Relaxed structures: InAs/In0.3125Al0.6875As0.375Sb0.625 on InAs(001)

Each layer is strained to the substrate's lattice, and an alloy is one quasirandom cell.

A superlattice of the two layers (Al18As35In30Sb13), relaxed in r2SCAN:
96
Lattice="8.6069 0 0 0 8.6069 0 0 0 36.5453" pbc="T T T"
In 4.297 0.042 0.607
In 4.297 4.264 0.614
In 0.027 0.103 0.675
In 0.027 4.2 0.679
As 2.179 0.024 2.196
As 6.447 0.038 2.168
As 2.179 4.279 2.2
As 6.448 4.265 2.172
In 2.158 6.456 3.71
In 6.46 6.456 3.68
In 2.177 2.151 3.759
In 6.44 2.151 3.754
As 4.315 6.455 5.246
As 8.605 6.456 5.242
As 0.004 2.152 5.268
As 4.309 2.152 5.306
In 0.003 4.31 6.8
In 4.306 4.318 6.813
In 0.004 8.601 6.8
In 4.306 8.593 6.813
As 6.461 4.308 8.343
As 2.152 8.603 8.349
As 6.461 8.603 8.342
As 2.152 4.308 8.35
In 2.153 2.151 9.893
In 6.456 2.151 9.878
In 2.152 6.456 9.896
In 6.456 6.456 9.882
As 4.313 2.15 11.431
As 8.598 2.151 11.429
As 4.312 6.457 11.427
As 8.599 6.457 11.42
In 4.318 4.307 12.968
In 8.591 4.311 12.96
In 4.316 8.604 12.976
In 8.591 8.6 12.965
As 2.146 4.314 14.471
As 6.459 4.322 14.533
As 2.144 8.597 14.482
As 6.46 8.59 14.541
In 2.129 2.157 15.986
In 2.149 6.45 16.024
In 6.468 2.156 16.052
In 6.455 6.451 16.122
As 4.267 2.155 17.538
As 0.027 2.162 17.599
As 0.049 6.446 17.648
As 4.252 6.451 17.634
Al 0.102 0.021 18.916
Al 4.199 0.046 18.877
Al 4.198 4.255 18.893
Al 0.098 4.282 18.957
Sb 6.436 0.027 20.342
As 2.167 0.114 20.306
As 2.18 4.188 20.344
Sb 6.417 4.278 20.39
Al 2.172 2.131 21.807
In 2.231 6.471 21.753
Al 6.325 6.477 21.865
Al 6.44 2.13 21.96
As 0.03 2.138 23.187
As 4.279 2.059 23.268
Sb 8.515 6.455 23.313
As 4.368 6.553 23.339
Al 4.325 0.015 24.742
In 4.331 4.293 24.77
In 8.581 0.128 24.904
In 8.576 4.163 24.883
Sb 2.283 8.559 26.428
Sb 2.185 4.355 26.522
Sb 6.315 0.05 26.55
Sb 6.411 4.254 26.648
Al 2.175 6.484 28.063
Al 6.436 6.48 28.118
In 2.267 2.126 28.162
Al 6.303 2.127 28.234
Sb 8.536 2.131 29.707
Sb 0.038 6.478 29.662
Sb 4.272 6.459 29.7
As 4.361 2.145 29.762
Al 4.232 0.117 31.179
Al 4.232 4.184 31.166
Al 0.092 4.297 31.235
Al 0.093 0.006 31.276
As 2.193 0.133 32.614
As 2.186 4.17 32.595
Sb 6.43 0.017 32.717
Sb 6.436 4.286 32.699
In 2.267 6.45 34.013
Al 2.163 2.155 34.113
Al 6.319 6.451 34.223
Al 6.469 2.156 34.296
As 0.055 2.154 35.539
As 4.273 2.156 35.531
Sb 8.567 6.453 35.604
As 4.34 6.453 35.658
